Relaxed structures: Fm-3m Co2FeAl(111) on P63mc CdBr2(0001) [4H polytype]

1 cell of Co2FeAl(111) on 1 of CdBr2(0001), with [01-1] along [11-20]; the film is strained by +0.0% and +0.0% in the plane and +0.0% along its normal. The learned potential PET-MAD placed the film on the substrate, for up to three pairs of terminations. DFT then relaxed up to 6 Å on each side of the interface, with the rest of the substrate held and the rest of the film rigid, and the same atoms of each slab alone.

The interface (4 Al, 8 Br, 4 Cd, 8 Co and 4 Fe atoms), relaxed in r2SCAN+rVV10:
28
Lattice="3.99 0 0 -1.995 3.4554 0 0 0 50.4" pbc="T T F"
Br 0 2.3 6.857
Cd 1.996 1.148 8.418
Br 1.995 3.451 9.979
Br 1.995 1.152 13.121
Cd 0 2.304 14.692
Br 0 0 16.262
Br 0 2.304 19.427
Cd 1.995 1.152 20.998
Br 0 0 22.569
Br 1.987 1.163 25.689
Cd -0.009 2.315 27.236
Br 3.979 0.013 28.876
Fe -0.008 0.023 31.439
Co -0.008 2.326 32.141
Al 1.986 1.175 32.928
Co -0.009 0.023 33.757
Fe -0.009 2.327 34.613
Co 1.987 1.175 35.395
Al -0.008 0.023 36.227
Co -0.007 2.326 37.041
Fe 1.988 1.174 37.856
Co -0.007 0.023 38.671
Al -0.007 2.326 39.486
Co 1.988 1.174 40.3
Fe -0.007 0.023 41.115
Co -0.007 2.326 41.93
Al 1.988 1.174 42.745
Co -0.007 0.023 43.559

The strained slab of Fm-3m Co2FeAl(111) alone (4 Al, 8 Co and 4 Fe atoms), relaxed in r2SCAN+rVV10:
16
Lattice="3.99 0 0 -1.995 3.4554 0 0 0 25.6" pbc="T T F"
Fe -0.01 0.026 6.796
Co -0.01 2.33 7.497
Al 1.985 1.178 8.281
Co -0.011 0.027 9.111
Fe -0.011 2.33 9.965
Co 1.985 1.178 10.747
Al -0.01 0.026 11.582
Co -0.009 2.329 12.393
Fe 1.986 1.178 13.207
Co -0.009 0.026 14.022
Al -0.009 2.329 14.837
Co 1.986 1.178 15.652
Fe -0.009 0.026 16.466
Co -0.009 2.329 17.281
Al 1.986 1.178 18.096
Co -0.009 0.026 18.911

The interface (4 Al, 8 Br, 4 Cd, 8 Co and 4 Fe atoms), relaxed in r2SCAN+rVV10:
28
Lattice="3.99 0 0 -1.995 3.4554 0 0 0 50.4" pbc="T T F"
Br 0 2.3 6.913
Cd 1.996 1.148 8.474
Br 1.995 3.451 10.035
Br 1.995 1.152 13.177
Cd 0 2.304 14.748
Br 0 0 16.318
Br 0 2.304 19.483
Cd 1.995 1.152 21.054
Br 0 0 22.625
Br 1.992 1.143 25.713
Cd -0.005 2.295 27.252
Br 1.988 3.448 28.935
Co 3.964 0.039 31.393
Fe 1.97 1.19 32.268
Co -0.024 2.34 32.932
Al 3.964 0.038 33.804
Co 1.969 1.189 34.632
Fe -0.026 2.341 35.435
Co 3.963 0.038 36.244
Al 1.968 1.19 37.069
Co -0.027 2.342 37.884
Fe 3.963 0.038 38.699
Co 1.968 1.19 39.514
Al -0.027 2.342 40.328
Co 3.963 0.038 41.143
Fe 1.968 1.19 41.958
Co -0.027 2.342 42.773
Al 3.963 0.038 43.587

The strained slab of Fm-3m Co2FeAl(111) alone (4 Al, 8 Co and 4 Fe atoms), relaxed in r2SCAN+rVV10:
16
Lattice="3.99 0 0 -1.995 3.4554 0 0 0 25.6" pbc="T T F"
Co 3.962 0.035 6.744
Fe 1.967 1.187 7.576
Co -0.028 2.338 8.21
Al 3.961 0.035 9.134
Co 1.966 1.187 9.943
Fe -0.028 2.338 10.756
Co 3.962 0.035 11.564
Al 1.967 1.187 12.393
Co -0.028 2.338 13.207
Fe 3.962 0.035 14.022
Co 1.967 1.187 14.837
Al -0.028 2.338 15.652
Co 3.962 0.035 16.466
Fe 1.967 1.187 17.281
Co -0.028 2.338 18.096
Al 3.962 0.035 18.911

The interface (4 Al, 8 Br, 4 Cd, 8 Co and 4 Fe atoms), relaxed in r2SCAN+rVV10:
28
Lattice="3.99 0 0 -1.995 3.4554 0 0 0 50.4" pbc="T T F"
Br 0 2.3 6.749
Cd 1.996 1.148 8.31
Br 1.995 3.451 9.871
Br 1.995 1.152 13.013
Cd 0 2.304 14.584
Br 0 0 16.154
Br 0 2.304 19.319
Cd 1.995 1.152 20.89
Br 0 0 22.461
Br 1.966 1.151 25.535
Cd -0.031 2.303 27.077
Br 3.956 0 28.657
Al 1.901 3.436 31.621
Co -0.098 2.286 32.424
Fe 1.896 1.134 33.041
Co 1.898 3.437 34.001
Al -0.098 2.285 34.793
Co 1.897 1.133 35.587
Fe 1.897 3.437 36.395
Co -0.098 2.285 37.218
Al 1.897 1.133 38.032
Co 1.897 3.437 38.847
Fe -0.098 2.285 39.662
Co 1.897 1.133 40.477
Al 1.897 3.437 41.291
Co -0.098 2.285 42.106
Fe 1.897 1.133 42.921
Co 1.897 3.437 43.736

The strained slab of Fm-3m Co2FeAl(111) alone (4 Al, 8 Co and 4 Fe atoms), relaxed in r2SCAN+rVV10:
16
Lattice="3.99 0 0 -1.995 3.4554 0 0 0 25.6" pbc="T T F"
Al 1.895 3.435 6.782
Co -0.104 2.285 7.588
Fe 1.889 1.135 8.223
Co 1.89 3.438 9.168
Al -0.106 2.286 9.966
Co 1.89 1.134 10.756
Fe 1.889 3.438 11.571
Co -0.106 2.286 12.393
Al 1.889 1.135 13.207
Co 1.889 3.438 14.022
Fe -0.106 2.286 14.837
Co 1.889 1.135 15.652
Al 1.889 3.438 16.466
Co -0.106 2.286 17.281
Fe 1.889 1.135 18.096
Co 1.889 3.438 18.911
